Relaxed structures: Pm-3n Cr3Si(100) on Pa-3 MgSe2(100)

2 cells of Cr3Si(100) on 1 of MgSe2(100), with [01-1] along [010]; the film is strained by +2.0% and +2.0% in the plane and −0.9% along its normal. The learned potential PET-MAD placed the film on the substrate, for up to three pairs of terminations. DFT then relaxed up to 6 Å on each side of the interface, with the rest of the substrate held and the rest of the film rigid, and the same atoms of each slab alone.

The interface (36 Cr, 12 Mg, 24 Se and 12 Si atoms), relaxed in r2SCAN+rVV10:
84
Lattice="6.4411 0 0 0 6.4411 0 0 0 44.8" pbc="T T F"
Se 5.731 0.814 6.578
Se 3.928 4.031 6.574
Mg 3.337 0.027 7.504
Mg 6.322 3.251 7.504
Se 2.534 2.607 7.895
Se 0.686 5.831 7.898
Se 5.732 2.509 9.928
Se 3.929 5.727 9.93
Mg 3.185 3.2 10.521
Mg 0.034 6.424 10.524
Se 2.534 0.686 11.249
Se 0.686 3.907 11.249
Se 5.755 0.686 13.097
Se 3.907 3.907 13.097
Mg 3.22 0 13.783
Mg 0 3.22 13.783
Se 2.534 2.534 14.469
Se 0.686 5.755 14.469
Se 5.755 2.534 16.318
Se 3.907 5.755 16.318
Mg 0 0 17.004
Mg 3.22 3.22 17.004
Se 2.534 0.686 17.69
Se 0.686 3.907 17.69
Se 5.723 0.725 19.504
Se 3.963 3.95 19.506
Mg 3.23 0.014 20.306
Mg 0.012 3.215 20.308
Se 0.685 5.777 20.838
Se 2.573 2.584 20.874
Mg 5.805 0.379 22.762
Mg 3.89 3.613 22.844
Se 6.265 2.815 22.972
Se 3.42 6.063 22.984
Se 3.067 2.519 25.145
Se 6.42 5.784 25.157
Cr 4.711 0.914 26.094
Cr 1.494 4.136 26.139
Si 6.32 2.538 27.138
Si 3.116 5.755 27.137
Cr 0.79 0.218 27.249
Cr 2.211 1.642 27.233
Cr 4.002 3.431 27.221
Cr 5.44 4.868 27.21
Cr 4.721 0.928 28.193
Cr 1.5 4.149 28.208
Cr 2.316 0.114 29.411
Cr 0.686 1.744 29.411
Si 3.113 2.537 29.369
Cr 5.535 3.334 29.405
Cr 3.907 4.963 29.404
Si 6.327 5.759 29.37
Cr 4.722 0.929 30.526
Cr 1.502 4.149 30.532
Cr 0.7 0.129 31.609
Cr 2.304 1.73 31.607
Si 6.333 2.539 31.608
Cr 3.921 3.35 31.609
Cr 5.525 4.95 31.607
Si 3.112 5.759 31.608
Cr 4.722 0.929 32.714
Cr 1.501 4.149 32.714
Cr 2.297 0.135 33.807
Cr 0.708 1.724 33.807
Si 3.113 2.54 33.805
Cr 5.517 3.356 33.807
Cr 3.928 4.945 33.807
Si 6.333 5.761 33.805
Cr 4.722 0.929 34.965
Cr 1.501 4.15 34.965
Cr 0.683 0.112 36.003
Cr 2.32 1.749 36.003
Si 6.333 2.541 35.975
Cr 3.904 3.332 36.003
Cr 5.541 4.969 36.003
Si 3.112 5.762 35.975
Cr 4.725 0.932 37.267
Cr 1.505 4.153 37.267
Cr 2.23 0.199 38.036
Cr 0.774 1.654 38.033
Cr 5.451 3.419 38.036
Cr 3.995 4.875 38.033
Si 3.112 2.54 38.255
Si 6.332 5.761 38.255

The strained slab of Pm-3n Cr3Si(100) alone (36 Cr and 12 Si atoms), relaxed in r2SCAN+rVV10:
48
Lattice="6.4411 0 0 0 6.4411 0 0 0 25.6" pbc="T T F"
Cr 4.88 0.807 6.776
Cr 1.393 4.294 6.777
Si 6.353 2.554 7.608
Si 3.132 5.775 7.608
Cr 0.722 0.144 7.791
Cr 2.314 1.737 7.788
Cr 3.95 3.372 7.787
Cr 5.543 4.964 7.792
Cr 4.737 0.949 8.785
Cr 1.528 4.158 8.786
Cr 2.338 0.134 9.916
Cr 0.712 1.759 9.915
Si 3.133 2.554 9.949
Cr 5.553 3.349 9.916
Cr 3.928 4.975 9.915
Si 6.354 5.775 9.963
Cr 4.737 0.949 11.088
Cr 1.527 4.159 11.088
Cr 2.325 1.744 12.149
Cr 5.545 4.964 12.149
Cr 0.72 0.144 12.152
Si 6.353 2.553 12.151
Cr 3.941 3.364 12.152
Si 3.132 5.774 12.151
Cr 4.742 0.943 13.256
Cr 1.522 4.164 13.256
Cr 2.317 0.15 14.35
Cr 0.728 1.738 14.349
Si 3.133 2.554 14.347
Cr 5.537 3.37 14.35
Cr 3.948 4.959 14.349
Si 6.353 5.775 14.347
Cr 4.742 0.944 15.507
Cr 1.521 4.164 15.507
Cr 0.703 0.126 16.546
Cr 2.341 1.763 16.545
Si 6.353 2.556 16.518
Cr 3.924 3.347 16.546
Cr 5.561 4.984 16.545
Si 3.132 5.776 16.518
Cr 4.745 0.947 17.809
Cr 1.525 4.167 17.809
Cr 2.25 0.213 18.579
Cr 0.794 1.668 18.575
Cr 5.471 3.434 18.579
Cr 4.015 4.889 18.575
Si 3.132 2.555 18.798
Si 6.352 5.775 18.798

The interface (36 Cr, 12 Mg, 24 Se and 12 Si atoms), relaxed in r2SCAN+rVV10:
84
Lattice="6.4411 0 0 0 6.4411 0 0 0 44.8" pbc="T T F"
Se 5.731 0.814 6.673
Se 3.928 4.031 6.669
Mg 3.337 0.027 7.6
Mg 6.322 3.251 7.6
Se 2.534 2.607 7.991
Se 0.686 5.831 7.994
Se 5.732 2.509 10.024
Se 3.929 5.727 10.026
Mg 3.185 3.2 10.617
Mg 0.034 6.424 10.62
Se 2.534 0.686 11.344
Se 0.686 3.907 11.344
Se 5.755 0.686 13.193
Se 3.907 3.907 13.193
Mg 3.22 0 13.879
Mg 0 3.22 13.879
Se 2.534 2.534 14.565
Se 0.686 5.755 14.565
Se 5.755 2.534 16.413
Se 3.907 5.755 16.413
Mg 0 0 17.099
Mg 3.22 3.22 17.099
Se 2.534 0.686 17.786
Se 0.686 3.907 17.786
Se 5.774 0.711 19.645
Se 3.914 3.926 19.611
Mg 3.253 0.018 20.331
Mg 6.428 3.249 20.349
Se 2.532 2.573 20.995
Se 0.717 5.792 21.023
Se 3.949 5.739 22.847
Se 5.749 2.57 22.895
Mg 6.352 0.093 23.513
Mg 3.288 3.295 23.466
Se 2.493 0.89 24.194
Se 0.69 4.082 24.368
Si 0.437 0.748 26.404
Cr 1.38 3.048 26.429
Si 3.698 3.955 26.38
Cr 6.011 4.866 26.419
Cr 4.537 6.304 26.435
Cr 2.838 1.575 26.457
Cr 5.27 2.332 27.354
Cr 2.076 5.574 27.364
Si 0.451 3.951 28.511
Si 3.682 0.732 28.562
Cr 1.276 1.557 28.598
Cr 2.865 3.153 28.584
Cr 4.5 4.774 28.579
Cr 6.092 6.362 28.59
Cr 5.296 2.351 29.564
Cr 2.063 5.561 29.557
Si 0.46 0.737 30.775
Cr 2.88 1.533 30.774
Cr 1.255 3.161 30.759
Si 3.683 3.957 30.769
Cr 6.109 4.755 30.763
Cr 4.478 6.377 30.772
Cr 5.292 2.345 31.876
Cr 2.071 5.566 31.876
Si 3.683 0.737 32.983
Cr 1.271 1.548 32.984
Cr 2.875 3.148 32.981
Si 0.463 3.957 32.983
Cr 4.491 4.768 32.984
Cr 6.096 6.368 32.981
Cr 5.293 2.346 34.025
Cr 2.072 5.566 34.025
Si 0.464 0.738 35.154
Cr 2.876 1.546 35.191
Cr 1.269 3.152 35.196
Si 3.684 3.959 35.154
Cr 6.096 4.766 35.191
Cr 4.489 6.373 35.196
Cr 5.29 2.35 36.354
Cr 2.07 5.57 36.354
Cr 6.155 0.007 37.361
Si 3.676 0.748 37.439
Cr 1.191 1.486 37.365
Cr 2.934 3.228 37.361
Si 0.455 3.969 37.439
Cr 4.411 4.707 37.365
Cr 5.373 2.271 38.341
Cr 2.152 5.491 38.341

The strained slab of Pm-3n Cr3Si(100) alone (36 Cr and 12 Si atoms), relaxed in r2SCAN+rVV10:
48
Lattice="6.4411 0 0 0 6.4411 0 0 0 25.6" pbc="T T F"
Si 0.517 0.956 6.774
Si 3.737 4.176 6.774
Cr 4.635 0.058 6.985
Cr 2.842 1.851 6.983
Cr 1.414 3.279 6.985
Cr 6.062 5.072 6.983
Cr 5.348 2.566 7.768
Cr 2.127 5.787 7.768
Si 3.737 0.956 9.036
Si 0.516 4.177 9.036
Cr 6.16 0.159 9.052
Cr 1.314 1.753 9.052
Cr 2.94 3.379 9.052
Cr 4.534 4.974 9.052
Cr 5.347 2.567 10.044
Cr 2.126 5.787 10.044
Cr 4.538 0.155 11.242
Si 0.517 0.957 11.236
Cr 2.936 1.758 11.244
Cr 1.318 3.376 11.242
Si 3.737 4.177 11.236
Cr 6.156 4.978 11.244
Cr 5.347 2.564 12.344
Cr 2.127 5.785 12.344
Cr 6.151 0.146 13.448
Si 3.738 0.956 13.45
Cr 2.931 3.367 13.448
Si 0.518 4.176 13.45
Cr 1.326 1.767 13.451
Cr 4.547 4.987 13.451
Cr 5.348 2.565 14.492
Cr 2.128 5.785 14.492
Si 0.519 0.957 15.621
Si 3.74 4.178 15.621
Cr 4.545 0.151 15.663
Cr 2.931 1.764 15.658
Cr 1.324 3.371 15.663
Cr 6.152 4.985 15.658
Cr 5.346 2.569 16.821
Cr 2.125 5.789 16.821
Cr 6.21 0.226 17.828
Cr 1.246 1.706 17.832
Cr 2.99 3.447 17.828
Cr 4.467 4.926 17.832
Si 3.731 0.967 17.906
Si 0.511 4.188 17.906
Cr 5.428 2.49 18.808
Cr 2.208 5.71 18.808
